Relaxed structures from a DFT study of Al on Ti's site paired with one Ti vacancy in Al2Ti (Cmmm)

They can include metastable forms and reference structures, such as a clean host or a free molecule. Learned potentials proposed many of the starting structures, and made any amorphous part.

A periodic cell (Al97Ti46), relaxed in r2SCAN:
143
Lattice="-7.8275 0 11.9742 -7.8275 0 -11.9742 7.8275 -12.0748 0" pbc="T T T"
Al -1.958 -9.992 -9.976
Al -5.87 -2.082 -9.985
Al -7.828 0 -9.98
Al -1.958 -12.066 -7.973
Ti 0.003 -10.185 -7.982
Ti -1.95 -7.93 -7.995
Al -3.924 -6.047 -7.964
Ti -5.861 -4.148 -8.001
Ti -7.829 -1.894 -7.977
Al -5.87 0 -7.985
Al 0.004 -12.071 -5.985
Al -1.963 -9.981 -5.979
Al 1.962 -9.991 -5.991
Al -3.928 -8.106 -6.004
Al 0.002 -8.12 -5.994
Al -5.922 -6.073 -5.968
Al -1.967 -6.048 -5.983
Al -7.805 -3.965 -6.029
Al -3.922 -3.969 -5.984
Al -9.771 -2.068 -6.025
Al -5.866 -2.089 -5.992
Al -11.742 0 -5.97
Ti 0.007 -10.184 -3.993
Ti 3.917 -10.176 -3.993
Ti -3.967 -10.131 -3.993
Al -6.029 -8.044 -3.993
Ti -1.938 -7.927 -3.993
Ti 1.951 -7.931 -3.993
Al -3.956 -6.081 -3.993
Al 0 -6.037 -3.993
Ti -5.864 -4.141 -3.993
Ti -1.952 -4.143 -3.993
Al -9.626 -4.03 -3.993
Ti -11.688 -1.943 -3.993
Ti -7.835 -1.927 -3.993
Ti -3.918 -1.898 -3.993
Al -9.78 -0.005 -3.993
Al -5.865 -0.001 -3.993
Al 0.004 -12.071 -2.002
Al -5.885 -10.006 -1.961
Al -1.963 -9.981 -2.007
Al 1.962 -9.991 -1.996
Al -7.851 -8.109 -1.958
Al -3.928 -8.106 -1.983
Al 0.002 -8.12 -1.993
Al 3.921 -8.105 -2.003
Al -5.922 -6.073 -2.018
Al -9.734 -6.001 -2.018
Al -1.967 -6.048 -2.004
Al 1.966 -6.026 -2.004
Al -11.728 -3.968 -1.983
Al -7.804 -3.965 -1.958
Al -3.922 -3.969 -2.003
Al -0.003 -3.954 -1.993
Al -9.771 -2.068 -1.961
Al -5.866 -2.089 -1.995
Al -1.962 -2.083 -1.996
Al -11.742 0 -2.016
Al -3.914 0 -1.995
Al -1.958 -12.066 -0.014
Ti -7.826 -10.181 -0.01
Ti -3.923 -10.175 -0.02
Ti 0.003 -10.185 -0.004
Ti 3.912 -10.188 0.003
Ti -9.795 -7.926 0.014
Ti -5.886 -7.918 0.04
Ti -1.95 -7.93 0.009
Ti 1.971 -7.918 -0.01
Al -11.732 -6.027 -0.022
Al -7.828 -6.037 0.013
Al -3.924 -6.047 -0.022
Al 0 -6.037 -0.01
Ti -9.77 -4.156 0.04
Ti -1.972 -4.156 -0.01
Ti -5.861 -4.148 0.014
Ti 1.95 -4.144 0.009
Ti -11.733 -1.9 -0.02
Ti -7.829 -1.894 -0.01
Ti -3.913 -1.886 0.003
Ti -0.003 -1.889 -0.004
Al -13.697 -0.009 -0.014
Al -5.87 0 -0.001
Al -1.958 0.001 -0.001
Al -5.871 -9.991 1.997
Al -1.958 -9.992 1.989
Al 1.956 -9.991 1.991
Al -7.83 -8.123 2.005
Al -3.914 -8.121 1.995
Al -0.002 -8.123 1.983
Al 3.914 -8.121 1.993
Al -9.79 -6.039 2.006
Al -5.865 -6.035 2.006
Al -1.963 -6.039 1.982
Al 1.962 -6.035 1.982
Al -11.742 -3.953 1.995
Al -7.826 -3.951 2.005
Al -3.914 -3.953 1.993
Al 0.002 -3.951 1.983
Al -9.785 -2.083 1.997
Al -5.87 -2.082 1.998
Al -1.957 -2.083 1.991
Al -11.742 0 1.985
Al -7.828 0 1.994
Al -3.914 0 2.003
Ti 1.942 -7.918 3.948
Ti -1.942 -4.156 3.948
Ti -3.915 -10.188 3.985
Ti 0.001 -10.181 3.997
Ti 3.905 -10.174 4.008
Ti -5.856 -7.918 3.998
Ti -1.967 -7.926 3.974
Al -7.828 -6.037 3.998
Al -3.904 -6.027 4.01
Al 0 -6.037 3.975
Ti -9.799 -4.155 3.998
Ti -5.878 -4.144 3.979
Ti -11.74 -1.886 3.985
Ti -7.831 -1.889 3.992
Ti -3.905 -1.9 4.008
Al -9.786 0.001 3.989
Al -5.87 -0.009 4.001
Al 1.943 -10.006 5.949
Al -0.024 -8.109 5.945
Al -1.963 -9.985 5.983
Al -3.906 -8.105 5.99
Al -5.861 -6.026 5.991
Al -1.906 -6.001 6.006
Al -7.83 -3.954 5.981
Al -3.9 -3.968 5.97
Al -9.79 -2.083 5.984
Al -5.865 -2.093 5.995
Al -11.742 0 5.983
Al -7.832 -0.004 5.989
Al -1.963 -12.073 7.981
Al 1.952 -12.069 7.981
Ti 0.008 -10.147 7.981
Ti -1.964 -7.933 7.981
Al -3.872 -5.993 7.981
Ti -5.891 -4.147 7.981
Ti -7.835 -1.891 7.981
Al -1.963 -9.985 9.979
Al -5.865 -2.093 9.967
Al -7.832 -0.004 9.973

A periodic cell (Al97Ti46), relaxed in r2SCAN:
143
Lattice="-7.8275 0 11.9742 -7.8275 0 -11.9742 7.8275 -12.0748 0" pbc="T T T"
Al 0.003 -12.072 -9.985
Al -1.956 -9.993 -9.975
Al -5.873 -2.072 -10.001
Ti -5.852 -4.132 -8.092
Al -1.954 -12.072 -7.977
Ti 0 -10.188 -7.978
Ti -1.968 -7.933 -7.979
Al -3.933 -6.051 -7.971
Ti -7.824 -1.921 -7.967
Al -5.873 -0.001 -7.985
Al -7.81 -4.014 -6.057
Al -1.959 -9.99 -5.982
Al 1.959 -10 -5.987
Al -3.954 -8.101 -5.972
Al -0.003 -8.123 -5.99
Al -5.915 -6.01 -6.013
Al -1.988 -6.044 -5.98
Al -3.933 -3.981 -6.028
Al -9.775 -2.079 -6.034
Al -5.865 -2.081 -6.042
Al -11.733 -0.005 -5.975
Al -7.824 -0.008 -5.983
Al -3.913 -0.007 -5.985
Ti -3.894 -10.188 -3.993
Ti 0.003 -10.196 -3.994
Ti 3.916 -10.19 -3.993
Ti -1.961 -7.936 -3.994
Ti 1.943 -7.939 -3.993
Al -4.042 -6.118 -3.994
Al -0.014 -6.043 -3.993
Ti -7.779 -5.921 -3.994
Ti -1.966 -4.156 -3.994
Al -9.737 -3.965 -3.994
Al -5.859 -3.99 -3.993
Ti -7.812 -1.967 -3.994
Ti -11.7 -1.927 -3.994
Ti -3.956 -1.941 -3.994
Al -9.766 -0.027 -3.994
Al -5.871 -0.025 -3.994
Al -7.795 -8.034 -2.058
Al -5.876 -9.98 -2.017
Al -1.959 -9.99 -2.005
Al 1.959 -10 -2
Al -3.954 -8.101 -2.016
Al -0.003 -8.123 -1.997
Al 3.923 -8.11 -1.998
Al -9.725 -5.995 -2.025
Al -5.916 -6.01 -1.974
Al -1.988 -6.044 -2.007
Al 1.959 -6.032 -2.004
Al -11.723 -3.974 -1.971
Al -3.933 -3.981 -1.959
Al -0.008 -3.962 -1.994
Al -9.775 -2.079 -1.954
Al -1.969 -2.096 -2.003
Al -11.733 -0.005 -2.012
Al -7.824 -0.008 -2.004
Al -3.913 -0.007 -2.002
Al -7.81 -4.014 -1.93
Al -5.865 -2.081 -1.945
Al -5.873 -12.064 -0.025
Al -1.954 -12.072 -0.01
Al 5.875 -12.066 -0.01
Ti -7.822 -10.152 -0.028
Ti -3.921 -10.176 -0.024
Ti 0 -10.188 -0.009
Ti 3.916 -10.191 -0.004
Ti -9.782 -7.937 0.014
Ti -5.88 -7.944 0.043
Ti -1.968 -7.933 -0.008
Ti 1.976 -7.93 -0.013
Al -3.933 -6.051 -0.016
Al -7.824 -6.043 0.026
Al -0.003 -6.046 -0.019
Ti -1.965 -4.157 0.004
Ti 1.955 -4.147 0.011
Ti -11.738 -1.89 -0.011
Ti -7.824 -1.921 -0.02
Ti -3.912 -1.886 0.005
Ti -0.003 -1.883 -0.016
Al -5.872 -0.001 -0.002
Ti -9.792 -4.152 0.077
Ti -5.851 -4.133 0.104
Al -3.915 -12.069 1.985
Al 0.003 -12.072 1.998
Al 3.912 -12.069 2.002
Al -5.872 -9.993 1.999
Al -1.956 -9.993 1.989
Al 1.955 -9.993 1.989
Al -7.831 -8.126 2.016
Al -3.91 -8.131 1.996
Al -0.004 -8.126 1.971
Al 3.918 -8.131 1.991
Al -9.787 -6.055 2.011
Al -5.868 -6.051 2.019
Al -1.96 -6.055 1.976
Al 1.96 -6.051 1.968
Al -11.736 -3.954 1.986
Al -7.831 -3.957 2.024
Al -3.908 -3.954 2.001
Al -0.004 -3.957 1.963
Al -9.78 -2.076 2.001
Al -5.873 -2.072 2.014
Al -1.952 -2.076 1.986
Ti 1.948 -7.944 3.945
Ti -1.965 -4.152 3.91
Al -1.953 -12.066 3.997
Al 1.955 -12.064 4.012
Ti -3.911 -10.191 3.991
Ti 0.005 -10.152 4.015
Ti 3.907 -10.176 4.011
Ti -5.852 -7.93 4
Ti -1.955 -7.938 3.973
Al -7.83 -6.046 4.006
Al -3.901 -6.04 4.006
Al 0.004 -6.043 3.962
Ti -9.793 -4.157 3.983
Ti -5.872 -4.147 3.976
Ti -11.74 -1.886 3.982
Ti -7.83 -1.883 4.003
Ti -3.91 -1.89 3.998
Al -0.009 -12.073 5.997
Al -1.953 -9.97 5.989
Al 1.952 -9.98 6.004
Al -3.905 -8.11 5.985
Al 0.033 -8.034 6.045
Al -5.868 -6.032 5.991
Al -1.898 -5.996 6.012
Al -7.835 -3.962 5.982
Al -3.896 -3.974 5.958
Al -9.797 -2.096 5.99
Al -5.865 -2.094 5.995
Al 1.955 -12.049 7.981
Ti -0.022 -10.16 7.981
Ti -1.981 -7.947 7.981
Al -3.892 -6.017 7.981
Ti -5.89 -4.151 7.981
Ti -7.829 -1.894 7.981
Al -9.798 -0.015 7.981
Al -0.009 -12.073 9.964
Al -1.953 -9.97 9.973
Al -5.865 -2.094 9.967
Al -3.901 -6.04 11.955

A periodic cell (Al97Ti46), relaxed in r2SCAN:
143
Lattice="-7.8275 0 11.9742 -7.8275 0 -11.9742 7.8275 -12.0748 0" pbc="T T T"
Al -1.956 -9.998 -9.974
Al -5.872 -2.078 -9.989
Al -7.826 -0.007 -9.975
Ti -5.856 -4.133 -8.063
Ti -0.003 -10.192 -7.974
Ti -1.967 -7.926 -7.984
Al -3.932 -6.037 -7.975
Ti -7.824 -1.929 -7.951
Al -9.781 -0.005 -7.975
Al -5.874 -0.015 -7.967
Al -3.914 -12.073 -5.976
Al -1.971 -9.983 -5.981
Al 1.956 -9.997 -5.99
Al -3.935 -8.095 -6.029
Al -0.009 -8.119 -5.988
Al -5.913 -6.043 -6.016
Al -1.987 -6.034 -5.98
Al -7.784 -4.025 -6.008
Al -3.946 -3.975 -5.978
Al -9.774 -2.08 -6.028
Al -5.87 -2.103 -5.968
Al -7.832 -0.002 -5.978
Al -1.966 -12.069 -3.994
Ti 0.004 -10.187 -3.993
Ti 3.906 -10.181 -3.993
Ti -3.959 -10.138 -3.993
Al -5.863 -8.051 -3.993
Ti -1.977 -7.92 -3.994
Ti 1.943 -7.937 -3.993
Ti -7.758 -6.009 -3.993
Al -0.015 -6.039 -3.993
Al -4.038 -5.936 -3.994
Ti -1.953 -4.138 -3.993
Al -9.684 -3.977 -3.994
Ti -11.692 -1.93 -3.994
Ti -7.851 -1.92 -3.994
Ti -3.892 -1.892 -3.993
Al -5.871 -0.037 -3.994
Al -3.914 -12.073 -2.011
Al 3.921 -12.073 -2.005
Al -1.971 -9.983 -2.006
Al 1.956 -9.997 -1.997
Al -3.935 -8.095 -1.958
Al -0.009 -8.119 -1.999
Al 3.918 -8.107 -1.991
Al -7.832 -8.04 -1.981
Al -9.724 -6.002 -2.023
Al -5.913 -6.043 -1.971
Al -1.987 -6.034 -2.007
Al 1.958 -6.029 -2.004
Al -11.722 -3.974 -1.975
Al -7.784 -4.025 -1.979
Al -3.946 -3.975 -2.009
Al -0.002 -3.956 -1.993
Al -9.774 -2.08 -1.959
Al -5.87 -2.103 -2.019
Al -1.958 -2.087 -2.003
Al -7.832 -0.002 -2.009
Al -5.875 -9.989 -1.95
Al 5.873 -12.072 -0.011
Ti -7.823 -10.16 -0.01
Ti -3.919 -10.189 0
Ti -0.003 -10.192 -0.013
Ti 3.913 -10.195 0
Ti -9.793 -7.933 0.031
Ti -1.968 -7.926 -0.003
Ti 1.974 -7.926 -0.011
Al -11.729 -6.033 -0.02
Al -7.824 -6.036 0.031
Al -3.932 -6.038 -0.012
Al -0.004 -6.04 -0.02
Ti -1.966 -4.151 -0.002
Ti 1.956 -4.142 0.01
Ti -11.736 -1.893 -0.015
Ti -7.824 -1.929 -0.036
Ti -3.917 -1.899 -0.022
Ti -0.001 -1.884 -0.014
Al -13.701 -0.003 -0.008
Al -9.781 -0.005 -0.012
Al -5.874 -0.015 -0.02
Ti -5.874 -7.941 0.082
Ti -9.785 -4.15 0.066
Ti -5.856 -4.133 0.076
Al -5.875 -10.001 2.01
Al -1.956 -9.998 1.987
Al 1.953 -10 1.977
Al -7.835 -8.123 2.023
Al -3.909 -8.129 2.002
Al -0.008 -8.123 1.964
Al 3.919 -8.129 1.986
Al -9.788 -6.045 2.012
Al -5.868 -6.042 2.021
Al -1.961 -6.045 1.975
Al 1.959 -6.041 1.966
Al -7.83 -3.953 2.021
Al -0.002 -3.953 1.967
Al -11.737 -3.949 1.991
Al -3.91 -3.949 1.996
Al -9.782 -2.08 2.002
Al -5.872 -2.078 2.002
Al -1.954 -2.08 1.986
Al -11.744 -0.009 1.996
Al -7.826 -0.007 1.989
Al -3.917 -0.009 1.991
Ti 1.953 -7.941 3.906
Ti -1.957 -4.15 3.922
Al -1.954 -12.073 3.998
Ti -3.914 -10.195 3.987
Ti 0.004 -10.16 3.997
Ti 3.908 -10.189 3.988
Ti -5.854 -7.926 3.999
Ti -1.966 -7.933 3.957
Al -7.831 -6.04 4.007
Al -3.901 -6.033 4.008
Al 0.003 -6.035 3.956
Ti -9.794 -4.15 3.989
Ti -5.871 -4.142 3.977
Ti -11.745 -1.899 4.009
Ti -7.828 -1.884 4.001
Ti -3.909 -1.893 4.002
Al -5.873 -0.003 3.995
Al 1.952 -9.988 5.937
Al -3.907 -12.073 5.992
Al 0 -12.063 5.993
Al -1.954 -9.968 5.982
Al -3.909 -8.107 5.978
Al -0.004 -8.04 5.968
Al -5.87 -6.029 5.991
Al -1.897 -6.002 6.011
Al -7.83 -3.956 5.981
Al -3.894 -3.974 5.962
Al -9.786 -2.087 5.991
Al -5.862 -2.09 5.998
Al 1.954 -12.058 7.981
Al -1.943 -12.048 7.981
Ti 0.027 -10.106 7.981
Ti -2.009 -7.952 7.981
Al -3.894 -6.009 7.981
Ti -5.889 -4.149 7.981
Ti -7.83 -1.881 7.981
Al 0 -12.063 9.969
Al -1.954 -9.968 9.98
Al -5.862 -2.09 9.964

A periodic cell (Al97Ti46), relaxed in r2SCAN:
143
Lattice="-7.8275 0 11.9742 -7.8275 0 -11.9742 7.8275 -12.0748 0" pbc="T T T"
Al 0 -12.068 -9.981
Al -1.957 -9.986 -9.978
Al -5.871 -2.088 -9.979
Al -1.957 -12.059 -7.983
Ti 0.005 -10.18 -7.983
Ti -1.957 -7.927 -7.996
Al -3.916 -6.037 -7.981
Ti -5.881 -4.157 -7.97
Ti -7.84 -1.892 -7.974
Al -5.871 0 -7.98
Al 0.005 -12.067 -5.985
Al -1.957 -9.988 -5.992
Al 1.965 -9.981 -5.983
Al -3.907 -8.118 -5.994
Al -0.007 -8.118 -5.994
Al -5.874 -6.038 -5.978
Al -1.957 -6.037 -5.991
Al -7.851 -3.974 -5.989
Al -3.908 -3.957 -5.994
Al -9.785 -2.06 -6.018
Al -5.881 -2.093 -5.983
Al -3.92 -0.008 -5.985
Ti -3.912 -10.182 -3.993
Ti -0.002 -10.182 -3.992
Ti 3.927 -10.181 -3.985
Ti -5.838 -7.944 -3.996
Ti -1.957 -7.926 -3.99
Ti 1.926 -7.944 -3.997
Al -7.867 -6.039 -4.028
Al -3.911 -6.037 -3.991
Al -0.003 -6.037 -3.99
Ti -5.84 -4.131 -3.997
Ti -1.957 -4.149 -3.99
Al -9.787 -3.96 -4.049
Ti -11.728 -1.893 -3.986
Ti -7.843 -1.895 -3.985
Ti -3.913 -1.892 -3.992
Al -9.785 -0.003 -3.99
Al -5.871 0 -3.991
Al -9.784 -6.037 -2.08
Al -3.922 -12.069 -1.997
Al 0.007 -12.07 -1.997
Al -5.868 -9.987 -1.997
Al -1.957 -9.989 -1.99
Al 1.955 -9.987 -1.997
Al -7.825 -8.108 -2.002
Al -3.91 -8.117 -1.988
Al -0.005 -8.117 -1.989
Al 3.912 -8.108 -2.001
Al -5.892 -6.037 -2.017
Al -1.957 -6.037 -1.988
Al 1.98 -6.037 -2.017
Al -11.744 -3.966 -2.002
Al -7.826 -3.967 -2.002
Al -3.91 -3.957 -1.989
Al -0.005 -3.957 -1.988
Al -9.785 -2.077 -1.974
Al -5.869 -2.088 -1.997
Al -1.957 -2.085 -1.99
Al -3.922 -0.005 -1.997
Ti -7.834 -10.17 -0.017
Ti -3.917 -10.187 0.004
Ti 0.002 -10.187 0.003
Ti 3.919 -10.171 -0.017
Ti -9.785 -7.918 0.03
Ti -5.87 -7.916 -0.001
Ti -1.957 -7.924 0.023
Ti 1.956 -7.916 -0.001
Al -7.829 -6.037 -0.006
Al -3.912 -6.037 0.001
Al -0.002 -6.037 0.001
Ti -9.784 -4.157 0.03
Ti -5.871 -4.158 -0.001
Ti -1.957 -4.15 0.023
Ti 1.956 -4.159 -0.001
Ti -11.736 -1.904 -0.017
Ti -7.834 -1.904 -0.017
Ti -3.916 -1.888 0.004
Ti 0.003 -1.888 0.003
Al -13.698 0 -0.005
Al -9.785 0 -0.001
Al -5.871 0 -0.004
Al -1.957 0.001 -0.001
Al 3.913 -12.068 1.993
Al -5.871 -9.987 1.995
Al -1.957 -10.003 1.986
Al 1.956 -9.987 1.995
Al -7.817 -8.117 1.998
Al -3.919 -8.121 2.002
Al 0.004 -8.121 2.002
Al 3.903 -8.117 1.998
Al -9.785 -6.037 2
Al -5.855 -6.037 2.009
Al -1.957 -6.037 2.023
Al 1.94 -6.037 2.009
Al -11.752 -3.958 1.998
Al -7.817 -3.957 1.998
Al -3.919 -3.953 2.002
Al 0.005 -3.954 2.002
Al -9.785 -2.089 1.996
Al -5.871 -2.088 1.995
Al -1.957 -2.071 1.986
Al -11.742 -0.007 1.993
Al -7.828 -0.006 1.993
Ti -3.902 -10.182 4
Ti -0.013 -10.182 4
Ti 3.909 -10.18 3.991
Ti -1.958 -7.965 3.957
Ti -5.861 -7.918 4.004
Ti 1.946 -7.918 4.004
Al -7.826 -6.037 3.993
Ti -5.861 -4.156 4.005
Ti -9.785 -4.147 3.978
Ti -1.957 -4.109 3.958
Ti -11.746 -1.895 3.992
Ti -7.823 -1.894 3.991
Ti -3.902 -1.892 4
Al -9.785 -0.015 3.992
Al -5.871 0 3.994
Al -3.866 -6.037 4.07
Al -0.049 -6.037 4.07
Al 3.908 -12.067 5.988
Al -1.958 -10.014 5.956
Al 1.948 -9.981 5.991
Al -3.892 -8.1 5.984
Al -0.023 -8.1 5.985
Al -5.87 -6.037 5.996
Al -7.834 -3.956 5.98
Al -3.892 -3.973 5.984
Al -9.785 -2.086 5.983
Al -5.862 -2.092 5.99
Al -7.823 -0.007 5.989
Al -1.958 -8.115 7.926
Al -3.873 -6.036 7.944
Al -1.957 -12.071 7.984
Ti -0.014 -10.179 7.989
Ti -5.903 -4.129 7.978
Ti -7.829 -1.892 7.982
Al -5.871 0 7.983
Al -1.957 -9.997 10.001
Al -5.873 -2.087 9.977
Al -7.82 -0.005 9.977
Al -3.913 -6.037 11.969

A periodic cell (Al97Ti46), relaxed in r2SCAN:
143
Lattice="-7.8275 0 11.9742 -7.8275 0 -11.9742 7.8275 -12.0748 0" pbc="T T T"
Al -1.958 -9.996 -9.953
Al -5.872 -2.081 -9.977
Al -7.824 -0.006 -9.98
Ti -0.004 -10.173 -8.004
Ti -1.958 -7.917 -7.955
Al -3.915 -6.044 -7.986
Ti -5.849 -4.157 -8.009
Ti -7.831 -1.902 -7.963
Al -9.785 0 -7.983
Al -5.874 0 -7.983
Al 0.003 -12.069 -5.987
Al -1.958 -9.99 -5.992
Al 1.956 -9.994 -5.99
Al -3.919 -8.119 -5.989
Al 0.003 -8.119 -5.989
Al -5.887 -6.021 -5.976
Al -1.958 -6.029 -5.989
Al -7.822 -3.963 -6.001
Al -3.916 -3.957 -5.993
Al -9.785 -2.079 -6.014
Al -5.872 -2.094 -5.983
Al -3.918 -0.003 -5.989
Ti -3.916 -10.185 -3.992
Ti 0.001 -10.185 -3.992
Ti 3.924 -10.184 -3.989
Ti -5.856 -7.935 -4.002
Ti -1.958 -7.926 -4.003
Ti 1.94 -7.935 -4.002
Al -7.856 -6.018 -3.951
Al -3.914 -6.035 -3.993
Al -0.002 -6.035 -3.993
Ti -5.862 -4.147 -3.972
Ti -1.958 -4.148 -3.997
Ti -11.721 -1.906 -3.993
Ti -7.849 -1.906 -3.993
Ti -3.916 -1.898 -3.992
Al -9.785 -0.007 -3.994
Al -5.87 -0.002 -3.99
Al -9.785 -3.977 -3.91
Al -3.919 -12.07 -1.999
Al 0.004 -12.07 -1.999
Al -5.881 -9.98 -1.996
Al -1.958 -9.989 -1.998
Al 1.966 -9.98 -1.996
Al -7.847 -8.096 -2.032
Al -3.908 -8.119 -2.002
Al -0.008 -8.119 -2.002
Al -5.872 -6.038 -1.996
Al -1.958 -6.038 -1.996
Al 1.956 -6.038 -1.996
Al -11.723 -3.979 -1.961
Al -7.847 -3.979 -1.961
Al -3.908 -3.956 -1.991
Al -0.008 -3.956 -1.991
Al -9.785 -2.068 -1.952
Al -5.881 -2.095 -1.997
Al -1.958 -2.086 -1.994
Al -3.92 -0.005 -1.993
Al -9.785 -8.098 -0.082
Al -5.869 -12.073 -0.003
Al -1.958 -12.06 -0.001
Al 1.954 -12.073 -0.003
Al 5.87 -12.068 0.001
Ti -7.849 -10.169 0
Ti -3.916 -10.177 -0.001
Ti 0 -10.177 -0.001
Ti 3.933 -10.169 0
Ti -5.862 -7.928 -0.02
Ti -1.958 -7.927 0.004
Ti 1.947 -7.928 -0.02
Al -7.857 -6.058 -0.041
Al -3.914 -6.04 0
Al -0.002 -6.04 0
Ti -9.785 -4.12 0.045
Ti -5.856 -4.14 0.009
Ti -1.958 -4.149 0.01
Ti 1.94 -4.14 0.009
Ti -11.731 -1.891 -0.004
Ti -7.84 -1.891 -0.004
Ti -3.916 -1.89 0
Ti 0.001 -1.89 0
Al -3.918 -12.072 1.996
Al 0.002 -12.072 1.996
Al -5.872 -9.981 1.99
Al -1.958 -9.986 1.999
Al 1.956 -9.981 1.99
Al -7.822 -8.112 2.009
Al -3.916 -8.118 2.001
Al 0 -8.118 2.001
Al 3.906 -8.112 2.009
Al -9.785 -6.095 1.954
Al -5.887 -6.054 1.983
Al 1.971 -6.054 1.983
Al -1.958 -6.046 1.997
Al -11.743 -3.96 1.989
Al -7.828 -3.96 1.989
Al -3.919 -3.957 1.996
Al 0.003 -3.957 1.996
Al -9.785 -2.081 2.008
Al -5.871 -2.081 1.998
Al -1.958 -2.085 2
Al -3.919 -0.006 1.995
Ti -3.917 -10.188 3.988
Ti 0.001 -10.188 3.988
Ti 3.916 -10.173 3.97
Ti -5.849 -7.918 4.017
Ti -1.958 -7.924 4.012
Ti 1.933 -7.918 4.017
Al -7.828 -6.044 3.988
Al -3.915 -6.032 3.994
Al -0.001 -6.032 3.994
Ti -9.785 -4.151 3.969
Ti -5.894 -4.157 3.965
Ti -1.958 -4.158 3.963
Ti -11.744 -1.887 3.993
Ti -7.827 -1.887 3.993
Ti -3.912 -1.902 4.012
Al -9.785 0 3.991
Al -5.87 0 3.991
Al 3.909 -12.069 5.987
Al -1.958 -9.994 5.973
Al 1.956 -9.994 5.984
Al -3.915 -8.115 5.993
Al 0 -8.115 5.993
Al -5.856 -6.021 5.999
Al -1.958 -5.98 6.027
Al -7.827 -3.957 5.981
Al -3.921 -3.963 5.973
Al -9.785 -2.089 5.982
Al -5.872 -2.094 5.991
Al -7.825 -0.003 5.986
Ti -1.958 -7.955 7.937
Ti -0.012 -10.184 7.986
Al -3.887 -6.018 8.023
Ti -5.881 -4.147 8.002
Ti -7.827 -1.898 7.983
Al -9.785 -0.015 7.982
Al -5.874 -0.002 7.985
Al -1.958 -10.007 9.933
Al -3.896 -8.096 9.942
Al -5.862 -2.095 9.977
Al -7.824 -0.005 9.981
Al -3.887 -6.058 11.933
